Relaxed structures from a DFT study of interstitial O near the interface of amorphous HfO2 on amorphous InGaZnO4

They can include metastable forms and reference structures, such as a clean host or a free molecule. Learned potentials proposed many of the starting structures, and made any amorphous part.

A periodic cell (Ga20Hf40In20O161Zn20, charge -1, net moment 1 μB), relaxed in r2SCAN:
261
Lattice="11 0 0 0 11 0 0 0 26.3517" pbc="T T T"
O 7.872 1.045 0.056
O 6.053 8.396 0.112
In 1.728 9.312 0.237
O 4.38 5.709 0.449
O 5.183 0.084 0.459
Ga 0.873 4.35 0.715
O 3.438 8.263 0.678
In 9.523 2.176 0.886
O 10.378 5.605 0.895
Zn 5.239 2.024 0.997
O 0.207 7.971 1.122
O 7.621 9.784 1.539
Zn 6.978 7.502 1.601
O 7.179 5.429 1.7
In 4.84 9.57 1.818
O 0.741 10.303 1.842
In 1.875 1.05 1.902
In 9.693 9.579 1.856
O 0.76 2.857 1.984
O 1.843 5.379 1.981
Zn 7.272 0.608 2.062
O 3.658 2.151 2.185
Ga 8.992 5.521 2.241
In 3.642 6.601 2.229
O 6.639 2.434 2.335
O 8.789 7.467 2.3
Ga 0.648 6.775 2.471
O 9.265 0.857 2.634
O 9.225 3.669 2.637
O 5.364 7.757 2.789
O 3.195 10.45 2.822
Zn 2.939 3.77 2.881
Zn 6.193 4.207 2.917
O 1.975 7.839 3.128
O 5.836 10.876 3.375
O 4.497 4.868 3.451
O 10.457 5.939 3.643
Ga 1.605 9.628 3.571
Zn 4.215 0.939 3.714
In 0.096 3.852 3.792
Zn 8.155 2.457 3.856
O 10.335 9.306 3.921
O 1.22 0.64 4.087
O 7.667 6.005 4.523
In 9.125 7.618 4.515
In 10.191 0.387 4.597
O 1.986 4.002 4.568
In 5.79 7.218 4.767
Ga 6.836 10.404 4.816
O 3.667 6.821 4.907
O 6.748 3.288 4.997
O 7.301 8.68 4.966
O 8.164 0.701 5.212
O 10.151 2.644 5.176
O 3.724 1.751 5.381
O 2.067 9.455 5.419
In 3.645 4.809 5.533
Ga 7.253 4.817 5.871
In 2.011 0.641 6.095
Zn 5.416 2.17 6.061
Ga 2.986 8.011 6.087
O 5.949 0.113 6.276
O 5.633 5.617 6.292
O 9.902 7.534 6.47
O 10.962 10.763 6.496
O 4.756 8.469 6.659
Zn 0.384 8.817 6.766
Ga 10.593 3.062 6.925
Ga 7.73 0.977 7.083
O 0.066 4.781 7.336
O 1.804 7.43 7.346
O 8.334 4.86 7.359
Ga 4.869 10.145 7.426
O 3.282 4.508 7.544
O 0.974 1.955 7.576
Ga 9.734 6.087 7.55
O 6.46 2.249 7.689
Zn 5.553 6.966 7.713
O 3.136 10.717 7.692
O 9.182 2.169 7.785
Zn 1.726 5.61 8.047
O 8.479 10.589 8.019
In 10.4 0.398 8.471
O 7.206 7.252 8.639
O 0.595 9.527 8.807
In 7.765 3.468 8.931
O 5.78 10.422 8.954
Zn 1.957 2.355 9.149
O 4.492 6.471 9.218
In 7.539 9.19 9.203
Ga 4.193 4.554 9.25
O 10.239 6.593 9.288
Ga 2.369 10.041 9.267
Zn 5.459 1.384 9.424
O 3.893 2.697 9.508
O 6.101 4.51 9.96
O 2.382 5.414 10.019
Ga 10.868 8.262 9.969
O 3.598 8.94 10.051
O 1.996 0.55 10.188
O 7.12 1.967 10.313
O 10.072 0.884 10.464
In 6.33 6.623 10.543
Ga 3.131 7.147 10.502
O 9.244 8.966 10.479
O 8.989 3.946 10.61
Ga 9.624 5.668 10.791
O 1.294 2.846 10.932
O 1.306 7.791 11.001
O 6.474 8.772 11.024
O 4.901 0.627 11.179
Ga 4.91 9.802 11.164
In 8.264 0.642 11.396
In 3.304 1.875 11.529
Zn 0.604 0.294 11.586
Ga 1.749 4.487 11.589
O 8.196 6.451 11.615
Zn 6.88 3.388 11.722
O 4.527 6.767 11.814
O 0.019 5.188 11.887
O 3.536 3.998 12.022
In 10.045 3.158 12.38
In 8.739 8.521 12.543
O 1.957 9.991 12.531
O 10.651 9.76 12.563
O 8.073 2.181 12.897
Ga 4.482 5.276 12.859
Ga 1.082 8.337 12.904
O 4.46 9.479 12.926
O 7.783 10.512 13.027
O 6.219 4.563 13.117
O 10.99 1.478 13.165
O 10.461 7.383 13.347
O 2.082 6.707 13.426
O 2.999 1.309 13.482
O 1.262 3.923 13.572
Zn 7.86 5.796 13.653
Zn 5.761 8.409 13.668
O 7.415 7.661 13.865
O 9.479 4.55 13.962
Hf 0.281 5.712 14.124
Zn 3.208 10.387 14.061
Zn 10.414 10.76 14.105
Hf 1.534 2.173 14.472
Hf 7.438 0.953 14.616
O 4.289 5.516 14.695
O 1.738 8.746 14.888
O 5.704 2.263 15.07
Hf 3.011 7.147 15.278
Hf 5.705 4.246 15.373
O 4.772 8.186 15.394
O 8.992 10.903 15.395
O 0.717 0.311 15.544
O 7.394 5.19 15.608
O 8.482 2.362 15.726
O 1.702 5.653 15.848
O 6.12 10.829 15.761
O 2.934 2.669 15.914
O 0.151 2.797 15.942
O 10.246 6.015 15.907
O 3.361 10.731 16.008
Hf 9.212 4.278 16.158
Hf 4.535 1.257 16.49
Hf 10.032 1.187 16.595
Hf 1.32 9.701 16.73
Hf 5.865 9.053 16.835
O 7.532 8.034 16.948
O 2.442 7.827 17.206
O 10.815 8.247 17.188
O 5.439 4.306 17.329
Hf 0.623 6.402 17.445
Hf 1.779 3.353 17.508
O 10.899 4.339 17.665
O 10.462 10.602 17.837
O 8.325 4.635 17.944
O 5.834 1.465 18.039
O 5.118 7.416 17.974
Hf 6.749 6.105 18.168
Hf 9.049 8.747 18.161
O 9.327 1.986 18.315
O 3.47 2.29 18.309
O 2.294 10.262 18.355
O 2.125 5.144 18.585
O 5.099 9.924 18.57
O 7.942 10.388 18.576
O 1.024 1.948 18.65
Hf 3.543 8.493 19.028
Hf 5.219 3.22 19.139
O 8.12 7.183 19.223
Hf 9.814 3.799 19.297
O 10.591 6.126 19.334
Hf 9.66 0.426 19.649
Hf 2.56 0.837 19.682
O 5.844 5.288 19.718
O 1.663 7.776 19.728
Hf 6.301 0.253 19.759
O 9.975 8.925 20.004
O 6.841 2.501 20.157
O 4.56 1.262 20.395
Hf 1.381 5.766 20.387
O 8.627 4.788 20.55
O 0.499 0.172 20.624
O 2.977 9.922 20.644
O 0.423 4.027 20.724
O 4.259 7.59 20.689
O 9.674 2.215 20.771
O 4.173 3.822 20.794
O 8.104 0.171 20.937
Hf 9.262 6.7 20.923
Hf 0.796 9.125 21.063
O 2.265 1.995 21.387
O 5.981 9.918 21.465
Hf 4.676 5.709 21.597
Hf 7.533 3.531 21.731
O 0.161 7.02 21.776
Hf 0.373 2.237 21.867
O 7.896 7.824 21.872
O 2.548 5.918 22.003
Hf 4.12 2.325 22.318
O 6.516 5.194 22.296
Hf 4.177 9.214 22.265
Hf 7.892 9.775 22.401
O 2.078 8.68 22.63
O 10.069 9.546 22.586
O 4.018 0.216 22.847
O 6.157 2.41 22.872
O 8.962 5.65 22.878
O 5.093 7.377 23.112
O 4.153 4.28 23.217
O 8.7 2.901 23.267
O 0.603 0.812 23.455
O 0.396 3.395 23.52
Hf 1.528 6.95 23.461
Hf 7.246 6.718 23.569
O 8.51 0.119 24.015
O 7.259 8.758 24.128
O 3.254 2.116 24.299
Hf 9.684 4.42 24.352
Hf 10.392 10.419 24.38
O 3.959 9.258 24.523
O 6.114 0.3 24.561
Hf 7.301 1.988 24.578
O 0.093 6.016 24.619
O 2.951 6.326 24.713
Hf 4.115 0.237 24.87
O 5.89 5.823 24.896
O 0.602 8.627 24.894
Hf 1.195 2.065 25
Hf 4.003 4.343 25.182
O 8.478 6.341 25.279
Hf 4.578 7.407 25.328
O 8.239 3.593 25.63
O 5.569 3.054 25.723
Hf 7.259 10.022 25.793
O 10.783 0.818 25.924
O 10.744 3.352 25.925
Hf 10.146 7.274 25.876
O 9.293 9.257 25.915
O 2.259 3.687 26.012
O 2.37 0.381 26.11
Zn 6.855 4.824 26.255

A periodic cell (Ga20Hf40In20O161Zn20, charge -1, net moment 1 μB), relaxed in r2SCAN:
261
Lattice="11 0 0 0 11 0 0 0 26.3517" pbc="T T T"
O 7.898 1.05 0.045
O 6.066 8.405 0.088
In 1.736 9.334 0.222
O 4.375 5.726 0.445
O 5.199 0.093 0.462
Ga 0.864 4.357 0.722
O 3.44 8.278 0.678
In 9.542 2.166 0.904
O 10.375 5.612 0.873
Zn 5.248 2.031 1.006
O 0.217 7.979 1.114
O 7.631 9.78 1.525
Zn 6.989 7.507 1.581
O 7.183 5.43 1.695
In 4.848 9.572 1.814
In 9.703 9.587 1.85
O 0.756 10.303 1.838
In 1.886 1.05 1.918
O 0.764 2.855 1.987
O 1.843 5.385 1.98
Zn 7.284 0.604 2.052
O 3.67 2.148 2.191
Ga 8.998 5.515 2.223
In 3.645 6.603 2.233
O 6.664 2.428 2.334
O 8.797 7.463 2.286
Ga 0.653 6.784 2.465
O 9.286 0.834 2.623
O 9.233 3.664 2.637
O 5.375 7.754 2.775
O 3.209 10.445 2.83
Zn 2.945 3.775 2.861
Zn 6.217 4.198 2.923
O 1.985 7.835 3.128
O 4.514 4.854 3.437
O 5.846 10.871 3.356
O 10.462 5.935 3.628
Ga 1.619 9.621 3.572
Zn 4.23 0.935 3.72
In 0.101 3.852 3.801
Zn 8.171 2.442 3.868
O 10.35 9.288 3.91
O 1.236 0.616 4.091
O 7.681 5.979 4.526
In 9.133 7.603 4.501
In 10.202 0.365 4.595
O 1.997 3.991 4.55
In 5.804 7.185 4.746
Ga 6.848 10.381 4.788
O 3.681 6.791 4.889
O 7.308 8.657 4.942
O 6.757 3.268 5.004
O 8.17 0.679 5.185
O 10.157 2.608 5.156
O 3.73 1.747 5.382
O 2.076 9.419 5.427
In 3.663 4.774 5.52
Ga 7.269 4.793 5.882
In 2.03 0.611 6.099
Zn 5.427 2.15 6.066
Ga 3.002 7.971 6.08
O 5.952 0.093 6.239
O 5.644 5.591 6.283
O 9.925 7.497 6.449
O 10.978 10.739 6.482
O 4.772 8.444 6.636
Zn 0.406 8.785 6.735
Ga 10.596 2.993 6.916
Ga 7.727 0.919 7.065
O 0.096 4.719 7.245
O 1.825 7.36 7.331
O 8.347 4.826 7.374
Ga 4.907 10.112 7.412
O 3.289 4.414 7.521
Ga 9.781 6.025 7.497
O 0.982 1.907 7.583
O 6.472 2.2 7.696
Zn 5.587 6.957 7.686
O 3.182 10.711 7.688
O 9.175 2.111 7.761
O 8.502 10.489 7.917
Zn 1.737 5.533 8.023
In 10.381 0.327 8.463
O 7.21 7.232 8.653
O 0.653 9.48 8.752
In 7.776 3.397 8.95
O 5.861 10.407 8.906
Zn 2.017 2.289 9.121
O 4.487 6.411 9.141
Ga 4.198 4.503 9.22
O 10.372 6.491 9.226
In 7.603 9.165 9.205
Ga 2.414 10.002 9.251
Zn 5.438 1.307 9.409
O 3.921 2.654 9.531
Ga 10.977 8.179 9.895
O 6.095 4.471 9.966
O 2.394 5.325 10.011
O 3.67 8.895 9.993
O 2.027 0.485 10.195
O 9.886 0.79 10.411
O 7.038 1.958 10.361
Ga 3.168 7.085 10.425
O 9.352 8.787 10.421
O 9.108 3.862 10.518
In 6.321 6.586 10.523
Ga 9.678 5.593 10.701
O 1.333 2.748 10.923
O 1.43 7.813 10.962
O 6.522 8.767 11.031
O 4.855 0.535 11.162
Ga 4.89 9.709 11.246
Zn 0.504 0.616 11.466
In 8.066 0.6 11.508
In 3.31 1.825 11.547
O 8.201 6.293 11.543
Ga 1.713 4.405 11.594
Zn 6.657 3.35 11.731
O 4.522 6.694 11.724
O 0.028 5.203 11.892
O 3.495 3.946 12.117
In 8.691 8.254 12.4
In 9.787 3.225 12.483
O 0.759 10.066 12.637
Ga 1.195 8.317 12.85
O 8.926 10.264 12.797
O 7.912 2.194 12.941
Ga 4.411 5.308 12.884
O 4.193 9.307 12.913
O 10.84 1.608 13.167
O 6.137 4.546 13.153
O 6.744 10.71 13.184
O 10.526 7.517 13.285
O 2.77 1.162 13.427
O 2.129 6.751 13.421
O 1.233 3.97 13.628
Zn 7.716 5.794 13.707
O 7.287 7.643 13.746
Zn 5.846 8.846 13.829
Zn 10.421 10.708 13.925
O 9.417 4.668 13.976
Hf 0.309 5.78 14.113
Zn 3.154 10.376 14.122
Hf 1.418 2.181 14.476
Hf 7.22 1.036 14.713
O 4.293 5.617 14.718
O 1.868 8.868 14.817
O 5.538 2.326 15.155
Hf 3.108 7.288 15.29
Hf 5.645 4.307 15.428
O 8.804 10.978 15.352
O 0.548 0.313 15.501
O 4.846 8.357 15.507
O 8.374 2.483 15.748
O 7.344 5.234 15.66
O 1.715 5.802 15.806
O 2.82 2.677 15.927
O 10.258 6.059 15.887
O 5.952 10.917 15.905
O 0.059 2.808 15.957
O 3.17 10.838 16.075
Hf 9.192 4.333 16.166
Hf 9.87 1.196 16.521
Hf 4.429 1.282 16.596
Hf 1.31 9.784 16.704
O 7.559 7.875 16.939
Hf 6 9.149 17.043
O 10.821 8.294 17.142
O 2.46 7.912 17.197
O 5.383 4.404 17.373
Hf 0.636 6.458 17.414
Hf 1.714 3.347 17.539
O 10.879 4.387 17.669
O 10.292 10.63 17.79
O 8.318 4.662 17.963
O 5.839 1.579 18.077
O 5.169 7.549 18.086
Hf 9.027 8.734 18.134
Hf 6.78 6.149 18.158
O 9.27 1.975 18.32
O 3.43 2.309 18.335
O 7.551 10.137 18.346
O 2.118 10.309 18.419
O 2.111 5.163 18.564
O 4.894 10.105 18.574
O 0.953 1.991 18.744
Hf 3.514 8.565 19.044
Hf 5.214 3.298 19.178
Hf 9.799 3.762 19.282
O 10.595 6.215 19.325
O 8.14 7.209 19.27
Hf 6.28 0.32 19.717
Hf 9.818 0.442 19.657
Hf 2.562 0.862 19.739
O 5.837 5.346 19.74
O 1.665 7.809 19.734
O 9.996 9.123 19.933
O 6.827 2.565 20.211
O 4.557 1.315 20.428
Hf 1.373 5.8 20.363
O 8.632 4.774 20.532
O 8.137 0.109 20.734
O 0.569 0.228 20.692
O 0.386 4.087 20.732
O 4.251 7.657 20.711
O 2.974 9.964 20.664
O 9.707 2.21 20.783
O 4.146 3.879 20.807
Hf 9.264 6.654 20.935
Hf 0.802 9.154 21.069
O 2.274 2.065 21.414
O 5.998 9.978 21.471
Hf 4.67 5.766 21.587
Hf 7.531 3.598 21.776
O 0.145 7.071 21.77
Hf 0.384 2.306 21.895
O 7.946 7.847 21.875
O 2.536 5.953 21.986
Hf 4.128 2.374 22.335
O 6.505 5.254 22.301
Hf 4.19 9.253 22.279
Hf 7.912 9.806 22.338
O 2.089 8.705 22.634
O 10.099 9.597 22.551
O 4.018 0.257 22.86
O 6.166 2.46 22.906
O 8.937 5.623 22.868
O 5.1 7.421 23.123
O 4.154 4.323 23.223
O 8.73 2.914 23.269
O 0.61 0.857 23.465
O 0.416 3.446 23.548
Hf 1.528 6.974 23.451
Hf 7.244 6.762 23.579
O 8.518 0.161 23.957
O 7.277 8.81 24.088
O 3.27 2.159 24.319
Hf 9.686 4.442 24.372
Hf 10.391 10.451 24.363
O 3.962 9.292 24.534
O 6.123 0.331 24.567
Hf 7.329 2.003 24.577
O 0.084 6.047 24.603
O 2.943 6.35 24.709
Hf 4.127 0.27 24.879
O 5.894 5.855 24.9
O 0.602 8.656 24.883
Hf 1.203 2.079 25.019
Hf 3.994 4.358 25.185
O 8.484 6.385 25.261
Hf 4.57 7.424 25.329
O 8.229 3.623 25.623
O 5.565 3.084 25.749
Hf 7.26 10.034 25.777
O 10.795 0.816 25.926
O 10.735 3.347 25.936
Hf 10.151 7.305 25.866
O 9.296 9.283 25.892
O 2.251 3.711 26.02
O 2.382 0.409 26.117
Zn 6.817 4.816 26.261

A periodic cell (Ga20Hf40In20O161Zn20), relaxed in r2SCAN:
261
Lattice="11 0 0 0 11 0 0 0 26.3517" pbc="T T T"
O 7.872 1.048 0.058
O 6.053 8.397 0.107
In 1.728 9.315 0.231
O 4.375 5.709 0.437
O 5.185 0.084 0.458
Ga 0.868 4.343 0.719
O 3.438 8.265 0.67
In 9.531 2.165 0.894
O 10.375 5.599 0.885
Zn 5.241 2.022 0.999
O 0.214 7.964 1.118
O 7.627 9.777 1.533
Zn 6.986 7.507 1.598
O 7.181 5.429 1.699
In 4.843 9.566 1.817
O 0.75 10.295 1.843
In 1.883 1.043 1.907
In 9.699 9.569 1.859
O 0.756 2.845 1.982
O 1.844 5.368 1.985
Zn 7.276 0.599 2.066
O 3.662 2.15 2.19
Ga 8.996 5.515 2.239
In 3.644 6.596 2.217
O 8.793 7.46 2.304
O 6.634 2.423 2.35
Ga 0.655 6.773 2.471
O 9.273 0.844 2.63
O 9.227 3.662 2.645
O 5.365 7.748 2.785
O 3.205 10.445 2.828
Zn 2.949 3.771 2.887
Zn 6.2 4.204 2.913
O 1.99 7.826 3.13
O 5.845 10.861 3.38
O 4.509 4.87 3.455
O 10.464 5.932 3.64
Ga 1.619 9.614 3.574
Zn 4.232 0.938 3.713
In 0.104 3.847 3.791
Zn 8.153 2.448 3.853
O 10.344 9.291 3.921
O 1.232 0.619 4.088
O 7.68 5.987 4.536
In 9.137 7.604 4.525
In 10.2 0.375 4.59
O 1.996 3.994 4.576
In 5.801 7.181 4.751
Ga 6.842 10.381 4.819
O 3.682 6.803 4.934
O 6.775 3.272 5.026
O 7.303 8.656 4.973
O 8.17 0.689 5.191
O 10.198 2.626 5.186
O 3.74 1.745 5.386
O 2.077 9.43 5.431
In 3.655 4.788 5.545
Ga 7.281 4.805 5.896
In 2.027 0.62 6.083
Zn 5.43 2.166 6.07
Ga 3.006 7.998 6.108
O 5.969 0.1 6.291
O 5.644 5.585 6.302
O 9.93 7.512 6.478
O 10.976 10.735 6.485
O 4.771 8.466 6.679
Zn 0.406 8.79 6.777
Ga 10.639 3.046 6.933
Ga 7.742 0.976 7.053
O 0.093 4.76 7.388
O 8.359 4.867 7.391
O 1.842 7.415 7.39
Ga 4.889 10.14 7.44
O 1.003 1.915 7.599
O 3.284 4.447 7.564
Ga 9.777 6.087 7.59
O 6.478 2.235 7.703
O 9.198 2.152 7.746
Zn 5.57 6.958 7.692
O 3.16 10.728 7.691
O 8.466 10.56 7.971
Zn 1.752 5.59 8.083
In 10.381 0.366 8.427
O 7.213 7.228 8.642
O 0.625 9.537 8.826
In 7.82 3.431 8.936
O 5.778 10.395 9
Zn 2.097 2.287 9.099
Ga 4.224 4.513 9.239
O 4.52 6.425 9.2
In 7.56 9.167 9.175
Ga 2.405 10.003 9.245
O 10.33 6.634 9.318
Zn 5.539 1.358 9.44
O 3.976 2.657 9.545
O 6.11 4.463 9.99
O 3.664 8.901 9.989
O 2.444 5.334 10.079
Ga 10.932 8.344 10.074
O 2.171 0.482 10.257
O 7.187 1.942 10.322
O 9.998 0.923 10.376
In 6.351 6.571 10.52
Ga 3.199 7.103 10.48
O 9.225 8.903 10.456
O 9.036 3.971 10.578
Ga 9.655 5.695 10.767
O 1.367 2.759 10.897
O 1.457 7.793 11.014
O 6.507 8.735 11.047
Ga 4.942 9.798 11.116
O 5.047 0.623 11.274
Zn 0.626 0.847 11.425
In 8.289 0.597 11.47
In 3.416 1.82 11.559
Ga 1.729 4.404 11.623
O 8.191 6.407 11.623
Zn 6.774 3.328 11.703
O 4.563 6.705 11.814
O 0.015 5.178 11.9
O 0.34 9.804 12.001
O 3.501 3.889 12.167
In 9.848 3.246 12.458
In 8.523 8.465 12.477
O 10.015 10.044 12.591
O 4.236 9.376 12.794
O 7.997 2.191 12.919
Ga 4.465 5.232 12.873
Ga 1.127 8.216 12.881
O 6.188 4.511 13.142
O 7.537 10.546 13.074
O 10.872 1.583 13.152
O 2.665 1.016 13.332
O 10.463 7.452 13.294
O 2.078 6.63 13.418
O 1.212 3.93 13.594
Zn 5.609 8.374 13.562
Zn 7.752 5.787 13.67
O 7.265 7.634 13.852
O 9.4 4.627 13.986
Hf 0.231 5.725 14.121
Zn 3.293 10.323 14.15
Zn 10.338 10.918 14.171
Hf 1.488 2.171 14.468
Hf 7.338 0.962 14.633
O 1.818 8.876 14.616
O 4.278 5.548 14.71
O 5.619 2.265 15.078
Hf 2.996 7.157 15.232
O 4.709 8.254 15.348
Hf 5.661 4.248 15.405
O 8.894 10.948 15.444
O 0.656 0.334 15.522
O 8.423 2.423 15.728
O 7.328 5.234 15.654
O 1.655 5.695 15.824
O 6.026 10.849 15.783
O 2.904 2.663 15.863
O 0.121 2.797 15.928
O 10.203 6.053 15.9
O 3.284 10.757 16.058
Hf 9.152 4.32 16.181
Hf 4.5 1.266 16.545
Hf 9.956 1.234 16.621
Hf 1.294 9.758 16.729
Hf 5.828 9.054 16.823
O 7.498 8.046 16.945
O 2.382 7.906 17.093
O 10.788 8.29 17.139
O 5.38 4.306 17.342
Hf 0.585 6.438 17.433
Hf 1.746 3.373 17.487
O 10.86 4.358 17.641
O 10.446 10.641 17.821
O 5.062 7.431 17.936
O 8.287 4.658 17.961
O 5.83 1.496 18.052
Hf 9.022 8.777 18.147
Hf 6.735 6.129 18.165
O 9.278 2.004 18.337
O 3.442 2.293 18.283
O 2.207 10.29 18.365
O 2.092 5.167 18.548
O 5.058 9.957 18.541
O 7.915 10.407 18.567
O 0.99 2.005 18.661
Hf 3.521 8.52 19.024
Hf 5.2 3.237 19.158
O 8.106 7.209 19.218
Hf 9.814 3.806 19.306
O 10.57 6.15 19.316
Hf 9.654 0.427 19.668
Hf 2.535 0.865 19.699
O 5.819 5.316 19.709
O 1.643 7.792 19.677
Hf 6.291 0.275 19.764
O 9.966 8.996 19.971
O 6.818 2.518 20.176
O 4.536 1.285 20.386
Hf 1.369 5.787 20.372
O 8.61 4.791 20.537
O 0.5 0.196 20.626
O 2.972 9.942 20.621
O 0.406 4.057 20.723
O 4.242 7.614 20.665
O 9.67 2.226 20.778
O 4.144 3.844 20.792
O 8.09 0.188 20.936
Hf 9.246 6.691 20.922
Hf 0.78 9.144 21.048
O 2.252 2.022 21.391
O 5.971 9.93 21.45
Hf 4.663 5.73 21.594
Hf 7.532 3.542 21.748
O 0.149 7.042 21.747
Hf 0.361 2.259 21.884
O 7.9 7.833 21.867
O 2.535 5.943 21.984
Hf 4.113 2.344 22.325
O 6.505 5.206 22.285
Hf 4.168 9.23 22.261
Hf 7.885 9.783 22.401
O 2.068 8.695 22.606
O 10.068 9.562 22.566
O 4.011 0.23 22.841
O 6.149 2.427 22.88
O 8.949 5.639 22.863
O 5.082 7.387 23.092
O 4.141 4.298 23.212
O 8.701 2.9 23.276
O 0.595 0.825 23.451
O 0.396 3.412 23.527
Hf 1.52 6.967 23.456
Hf 7.241 6.723 23.565
O 8.507 0.116 24.014
O 7.247 8.762 24.119
O 3.254 2.127 24.298
Hf 9.676 4.428 24.364
Hf 10.39 10.422 24.376
O 3.954 9.267 24.511
O 6.113 0.305 24.558
Hf 7.296 1.997 24.588
O 0.084 6.027 24.602
O 2.942 6.342 24.702
Hf 4.115 0.244 24.868
O 5.886 5.835 24.887
O 0.603 8.631 24.884
Hf 1.192 2.065 25.005
Hf 3.994 4.347 25.18
O 8.48 6.343 25.265
Hf 4.574 7.416 25.321
O 8.228 3.604 25.632
O 5.562 3.059 25.727
Hf 7.259 10.024 25.791
O 10.785 0.808 25.92
O 10.736 3.343 25.926
Hf 10.145 7.277 25.873
O 9.293 9.253 25.906
O 2.252 3.692 26.009
O 2.373 0.387 26.107
Zn 6.841 4.833 26.254
